Relaxed crystal structures

Li2WO4 (I-4), no spin, relaxed in PBE:
{"group": "I-4", "cell": {"a": 4.609, "c": 9.286}, "sites": [["W", "2a", 0, 0, 0], ["Li", "2b", 0, 0, 0.5], ["Li", "2c", 0, 0.5, 0.25], ["O", "8g", 0.1991, 0.2543, 0.1078]]}

Li2MoO4 (I-42d), relaxed in PBE:
{"group": "I-42d", "cell": {"a": 7.234, "c": 6.941}, "sites": [["Li", "8d", 0.1296, 0.25, 0.125], ["Mo", "4b", 0, 0, 0.5], ["O", "16e", 0.2988, 0.4721, 0.1451]]}
